Relaxed structures from a DFT study of the step O-H* + WF6 → O-WF5* + HF on hydroxylated monoclinic HfO2(-111), with 2.3 terminal OH and 2.3 bridging OH per nm²

They can include metastable forms, forms that only their symmetry keeps from distorting, and reference structures, such as a clean host or a free molecule. Many lattices were held, and may come from another functional. Learned potentials proposed many of the starting structures, and made any amorphous part.

A slab (5 F, 11 H, 36 Hf, 78 O and 1 W atoms), relaxed in r2SCAN+rVV10 with the first 45 atoms held:
131
Lattice="11.8704 0 0 -4.9449 11.0328 0 0 0 23" pbc="T T F"
H 5.751 0.775 4.754
H 0.148 4.439 4.75
H 6.411 8.122 4.751
O 6.536 0.742 5.306
O 0.933 4.409 5.303
O 7.196 8.091 5.304
H 7.313 2.317 5.539
H 1.708 5.995 5.537
H -3.897 9.674 5.537
O 7.827 3.063 5.944
O 2.221 6.74 5.943
O -3.384 10.418 5.944
O 10.59 0.437 6.467
O 4.985 4.115 6.467
O -0.62 7.793 6.467
O 4.18 0.523 6.641
O -1.425 4.201 6.641
O 4.84 7.878 6.641
Hf 9.5 2.307 7.013
Hf 3.895 5.984 7.013
Hf -1.71 9.662 7.013
O 1.743 1.992 7.059
O 8.008 5.67 7.058
O 2.403 9.348 7.057
Hf 6.26 0.164 7.235
Hf 3.756 2.563 7.218
Hf 0.655 3.841 7.234
Hf -1.849 6.241 7.217
Hf 6.92 7.519 7.234
Hf 4.416 9.918 7.217
O 8.253 0.694 7.278
O 2.648 4.372 7.278
O -2.957 8.05 7.277
Hf 0.508 0.409 7.537
Hf 6.774 4.087 7.537
Hf 1.168 7.764 7.537
O 5.817 2.116 7.938
O 0.213 5.793 7.937
O 6.478 9.47 7.937
O -0.556 2.245 8.128
O 5.71 5.923 8.128
O 0.104 9.6 8.128
O 8.502 3.201 8.478
O 2.897 6.879 8.478
O -2.708 10.556 8.478
O 3.701 2.765 9.178
O -1.907 6.454 9.186
O 4.366 10.13 9.182
O 6.604 0.141 9.541
O 1.009 3.828 9.526
O 7.289 7.518 9.551
O 0.209 0.291 9.696
O 6.476 3.986 9.687
O 0.86 7.662 9.693
Hf 5.497 1.982 10.038
Hf 6.148 9.332 10.033
Hf -0.118 5.662 10.052
Hf -0.265 2.282 10.285
O -1.389 4.084 10.322
Hf 6.001 5.971 10.291
O 4.88 7.768 10.314
Hf 0.379 9.635 10.345
O 4.224 0.414 10.365
O 9.636 1.665 10.446
O 4.033 5.373 10.436
O -1.602 9.038 10.442
Hf 8.515 3.487 10.5
Hf 2.902 7.182 10.499
Hf -2.683 10.861 10.497
Hf 8.353 0.113 10.728
Hf 2.759 3.813 10.709
Hf -2.819 7.446 10.761
O 1.785 1.798 11.088
O 8.034 5.472 11.111
O 2.409 9.164 11.102
O 7.233 1.945 11.237
O 1.636 5.638 11.236
O -3.98 9.314 11.294
O 4.553 3.016 11.571
O -1.069 6.637 11.609
O 5.17 10.265 11.608
O -0.253 2.613 12.293
O 6.031 6.335 12.325
O 0.311 9.857 12.395
O 8.812 3.494 12.643
O 3.236 7.205 12.647
O -2.342 10.885 12.705
O 8.031 0 12.823
O 2.437 3.701 12.788
O -3.14 7.367 12.888
Hf 1.482 1.729 13.224
Hf 7.745 5.353 13.24
Hf 2.109 9.037 13.234
Hf -3.657 9.367 13.418
O 0.193 0.157 13.474
O 5.599 1.434 13.499
Hf 7.602 1.937 13.547
Hf 4.495 3.271 13.528
O 0.005 5.046 13.512
Hf 2.003 5.618 13.538
Hf 5.126 10.588 13.559
O 6.513 3.789 13.674
Hf -1.085 6.782 13.656
O 0.915 7.431 13.662
Hf -1.258 3.441 13.788
Hf 5.008 7.164 13.812
O 6.318 8.803 13.752
Hf -0.574 10.961 13.928
O 9.677 1.558 14.145
O 4.082 5.285 14.138
O 3.267 1.776 14.265
O 9.506 5.242 14.296
O 3.923 9.005 14.29
O -1.683 8.873 14.36
O 0.431 2.686 14.822
O 6.678 6.309 14.846
O 1.176 10.067 14.799
H 0.95 3.432 15.237
H 1.659 10.743 15.326
O 1.739 4.955 15.434
F -3.546 9.898 15.439
O 7.323 1.436 15.482
H 7.222 6.731 15.534
F -0.832 7.125 15.737
F -1.12 10.698 15.915
H 2.487 4.935 16.037
H 8.073 1.455 16.083
W -1.988 8.774 16.32
O -3.197 7.576 16.451
F -0.636 8.571 17.56
F -2.698 9.819 17.679

A slab (5 F, 11 H, 36 Hf, 78 O and 1 W atoms), relaxed in rev-vdW-DF2 with the first 45 atoms held:
131
Lattice="11.8704 0 0 -4.9449 11.0328 0 0 0 23" pbc="T T F"
H 5.751 0.775 4.754
H 0.148 4.439 4.75
H 6.411 8.122 4.751
O 6.536 0.742 5.306
O 0.933 4.409 5.303
O 7.196 8.091 5.304
H 7.313 2.317 5.539
H 1.708 5.995 5.537
H -3.897 9.674 5.537
O 7.827 3.063 5.944
O 2.221 6.74 5.943
O -3.384 10.418 5.944
O 10.59 0.437 6.467
O 4.985 4.115 6.467
O -0.62 7.793 6.467
O 4.18 0.523 6.641
O -1.425 4.201 6.641
O 4.84 7.878 6.641
Hf 9.5 2.307 7.013
Hf 3.895 5.984 7.013
Hf -1.71 9.662 7.013
O 1.743 1.992 7.059
O 8.008 5.67 7.058
O 2.403 9.348 7.057
Hf 6.26 0.164 7.235
Hf 3.756 2.563 7.218
Hf 0.655 3.841 7.234
Hf -1.849 6.241 7.217
Hf 6.92 7.519 7.234
Hf 4.416 9.918 7.217
O 8.253 0.694 7.278
O 2.648 4.372 7.278
O -2.957 8.05 7.277
Hf 0.508 0.409 7.537
Hf 6.774 4.087 7.537
Hf 1.168 7.764 7.537
O 5.817 2.116 7.938
O 0.213 5.793 7.937
O 6.478 9.47 7.937
O -0.556 2.245 8.128
O 5.71 5.923 8.128
O 0.104 9.6 8.128
O 8.502 3.201 8.478
O 2.897 6.879 8.478
O -2.708 10.556 8.478
O 3.696 2.763 9.192
O -1.912 6.454 9.2
O 4.362 10.129 9.195
O 1.012 3.829 9.54
O 6.607 0.141 9.555
O 7.293 7.519 9.566
O 0.209 0.286 9.712
O 6.476 3.982 9.702
O 0.86 7.659 9.709
Hf 6.148 9.331 10.048
Hf 5.496 1.98 10.052
Hf -0.119 5.661 10.067
Hf -0.262 2.282 10.307
O -1.392 4.082 10.342
Hf 6.004 5.97 10.313
O 4.877 7.766 10.336
O 4.221 0.413 10.387
O 4.032 5.367 10.45
Hf 0.381 9.634 10.372
O 9.636 1.66 10.461
Hf 8.509 3.48 10.518
Hf 2.896 7.175 10.518
O -1.602 9.032 10.458
Hf -2.689 10.854 10.515
Hf 2.757 3.807 10.741
Hf 8.352 0.107 10.759
Hf -2.82 7.439 10.793
O 1.782 1.795 11.118
O 8.032 5.467 11.142
O 2.407 9.16 11.133
O 7.228 1.937 11.273
O 1.631 5.631 11.273
O -3.983 9.307 11.332
O 4.557 3.01 11.606
O -1.066 6.629 11.648
O 5.173 10.26 11.642
O -0.262 2.607 12.329
O 6.022 6.323 12.364
O 0.302 9.845 12.434
O 8.814 3.487 12.678
O 3.238 7.197 12.683
O -2.337 10.88 12.741
O 2.436 3.693 12.832
O -3.139 7.358 12.934
O 3.084 11.024 12.866
Hf 1.482 1.722 13.269
Hf 7.745 5.342 13.284
Hf 2.108 9.028 13.28
O 0.191 0.152 13.527
O 5.597 1.418 13.544
Hf -3.652 9.362 13.469
Hf 7.602 1.928 13.604
Hf 4.492 3.257 13.575
O 0.004 5.036 13.561
Hf 2.003 5.611 13.595
Hf 5.122 10.574 13.606
O 6.512 3.778 13.738
Hf -1.09 6.776 13.708
O 0.912 7.425 13.723
Hf -1.259 3.428 13.846
O 6.317 8.792 13.793
Hf 5.007 7.151 13.871
Hf -0.577 10.943 13.992
O 9.672 1.547 14.213
O 4.078 5.272 14.207
O 3.263 1.765 14.331
O 9.501 5.23 14.362
O -1.694 8.865 14.432
O 3.919 8.992 14.356
O 0.434 2.677 14.882
O 6.682 6.297 14.906
O 1.183 10.059 14.858
H 0.958 3.436 15.303
H 1.673 10.758 15.377
O 7.311 1.405 15.547
O 1.73 4.938 15.501
F -3.575 9.881 15.513
H 7.232 6.715 15.609
F -0.831 7.112 15.81
F -1.118 10.691 16.001
H 2.483 4.92 16.115
H 8.064 1.426 16.161
W -2.004 8.761 16.412
O -3.216 7.551 16.544
F -0.655 8.544 17.672
F -2.724 9.818 17.773

A slab (5 F, 11 H, 36 Hf, 78 O and 1 W atoms), relaxed in PBEsol with the first 45 atoms held:
131
Lattice="11.8704 0 0 -4.9449 11.0328 0 0 0 23" pbc="T T F"
H 5.751 0.775 4.754
H 0.148 4.439 4.75
H 6.411 8.122 4.751
O 6.536 0.742 5.306
O 0.933 4.409 5.303
O 7.196 8.091 5.304
H 7.313 2.317 5.539
H 1.708 5.995 5.537
H -3.897 9.674 5.537
O 7.827 3.063 5.944
O 2.221 6.74 5.943
O -3.384 10.418 5.944
O 10.59 0.437 6.467
O 4.985 4.115 6.467
O -0.62 7.793 6.467
O 4.18 0.523 6.641
O -1.425 4.201 6.641
O 4.84 7.878 6.641
Hf 9.5 2.307 7.013
Hf 3.895 5.984 7.013
Hf -1.71 9.662 7.013
O 1.743 1.992 7.059
O 8.008 5.67 7.058
O 2.403 9.348 7.057
Hf 6.26 0.164 7.235
Hf 3.756 2.563 7.218
Hf 0.655 3.841 7.234
Hf -1.849 6.241 7.217
Hf 6.92 7.519 7.234
Hf 4.416 9.918 7.217
O 8.253 0.694 7.278
O 2.648 4.372 7.278
O -2.957 8.05 7.277
Hf 0.508 0.409 7.537
Hf 6.774 4.087 7.537
Hf 1.168 7.764 7.537
O 5.817 2.116 7.938
O 0.213 5.793 7.937
O 6.478 9.47 7.937
O -0.556 2.245 8.128
O 5.71 5.923 8.128
O 0.104 9.6 8.128
O 8.502 3.201 8.478
O 2.897 6.879 8.478
O -2.708 10.556 8.478
O 3.703 2.768 9.179
O -1.907 6.458 9.187
O 4.367 10.13 9.182
O 6.604 0.145 9.543
O 1.009 3.834 9.527
O 7.288 7.52 9.553
O 0.212 0.291 9.693
O 6.479 3.985 9.686
O 0.863 7.662 9.692
Hf 5.496 1.978 10.033
Hf -0.121 5.66 10.048
Hf 6.148 9.328 10.028
Hf -0.261 2.286 10.284
O -1.392 4.084 10.315
Hf 6.004 5.974 10.291
O 4.877 7.768 10.313
Hf 0.381 9.639 10.348
O 4.222 0.415 10.36
O 4.033 5.375 10.439
O -1.6 9.04 10.448
O 9.637 1.669 10.45
Hf 8.512 3.488 10.501
Hf 2.897 7.183 10.503
Hf -2.688 10.861 10.5
Hf 8.355 0.116 10.73
Hf 2.761 3.816 10.713
Hf -2.818 7.45 10.767
O 1.779 1.802 11.089
O 8.027 5.473 11.114
O 2.403 9.165 11.107
O 7.232 1.944 11.244
O 1.634 5.637 11.244
O -3.979 9.314 11.294
O 4.555 3.014 11.57
O -1.069 6.636 11.61
O 5.172 10.267 11.601
O -0.255 2.624 12.29
O 6.025 6.334 12.328
O 0.304 9.861 12.397
O 8.809 3.498 12.644
O 3.233 7.204 12.652
O -2.343 10.89 12.707
O 8.036 0.002 12.817
O 2.443 3.701 12.787
O -3.14 7.368 12.887
Hf 1.479 1.732 13.229
Hf 7.743 5.351 13.243
Hf 2.102 9.042 13.244
Hf -3.654 9.373 13.419
O 0.189 0.162 13.475
O 5.6 1.442 13.512
Hf 7.607 1.939 13.536
Hf 4.492 3.267 13.527
O 0.007 5.054 13.521
Hf 2.005 5.621 13.532
Hf 5.123 10.585 13.552
O 6.514 3.786 13.698
Hf -1.092 6.783 13.658
O 0.915 7.433 13.688
Hf -1.251 3.44 13.796
Hf 5.011 7.164 13.819
O 6.317 8.809 13.753
Hf -0.569 10.959 13.941
O 9.673 1.562 14.152
O 4.075 5.287 14.154
O 3.269 1.774 14.268
O 9.508 5.243 14.294
O 3.926 9.006 14.284
O -1.699 8.872 14.365
O 0.441 2.707 14.813
O 6.684 6.316 14.845
O 1.197 10.105 14.792
H 0.98 3.501 15.204
H 1.702 10.858 15.253
O 1.734 4.877 15.415
F -3.558 9.915 15.439
O 7.328 1.329 15.459
H 7.251 6.758 15.527
F -0.864 7.128 15.751
F -1.117 10.674 15.933
H 8.109 1.313 16.037
H 2.506 4.825 16.001
W -2.026 8.769 16.327
O -3.256 7.577 16.429
F -0.712 8.531 17.606
F -2.745 9.819 17.681
